Relaxed crystal structures

Sc2CSe (P63/mmc), relaxed in r2SCAN:
{"group": "P6_3/mmc", "cell": {"a": 3.509, "c": 12.29}, "sites": [["Sc", "4f", "1/3", "2/3", 0.5982], ["C", "2a", 0, 0, 0], ["Se", "2c", "1/3", "2/3", 0.25]]}

Y2CSe (P63/mmc), relaxed in r2SCAN:
{"group": "P6_3/mmc", "cell": {"a": 3.766, "c": 13.25}, "sites": [["Y", "4f", "1/3", "2/3", 0.6003], ["C", "2a", 0, 0, 0], ["Se", "2c", "1/3", "2/3", 0.25]]}

NaTaS2 (P63/mmc), relaxed in r2SCAN:
{"group": "P6_3/mmc", "cell": {"a": 3.397, "c": 14.085}, "sites": [["S", "4f", "1/3", "2/3", 0.6399], ["Na", "2a", 0, 0, 0], ["Ta", "2c", "1/3", "2/3", 0.25]]}

NaTaS2 (P63/mmc), relaxed in r2SCAN:
{"group": "P6_3/mmc", "cell": {"a": 3.453, "c": 14.03}, "sites": [["S", "4f", "1/3", "2/3", 0.6083], ["Ta", "2a", 0, 0, 0], ["Na", "2c", "1/3", "2/3", 0.25]]}

NaHfS2 (P63/mmc), relaxed in r2SCAN:
{"group": "P6_3/mmc", "cell": {"a": 3.629, "c": 13.709}, "sites": [["S", "4f", "1/3", "2/3", 0.6101], ["Hf", "2a", 0, 0, 0], ["Na", "2c", "1/3", "2/3", 0.25]]}

YPt2Al (P63/mmc), relaxed in r2SCAN:
{"group": "P6_3/mmc", "cell": {"a": 4.312, "c": 9.256}, "sites": [["Pt", "4f", "1/3", "2/3", 0.5816], ["Al", "2a", 0, 0, 0], ["Y", "2c", "1/3", "2/3", 0.25]]}

SrPt2Si (P63/mmc), relaxed in r2SCAN:
{"group": "P6_3/mmc", "cell": {"a": 4.226, "c": 10.949}, "sites": [["Pt", "4f", "1/3", "2/3", 0.5518], ["Si", "2a", 0, 0, 0], ["Sr", "2c", "1/3", "2/3", 0.25]]}

LaPt2Al (P63/mmc), relaxed in r2SCAN:
{"group": "P6_3/mmc", "cell": {"a": 4.353, "c": 10.157}, "sites": [["Pt", "4f", "1/3", "2/3", 0.5649], ["Al", "2a", 0, 0, 0], ["La", "2c", "1/3", "2/3", 0.25]]}

NaTaS2 (P-6m2), relaxed in r2SCAN:
{"group": "P-6m2", "cell": {"a": 3.385, "c": 7.165}, "sites": [["Ta", "1a", 0, 0, 0], ["Na", "1b", 0, 0, 0.5], ["S", "2h", "1/3", "2/3", 0.2172]]}
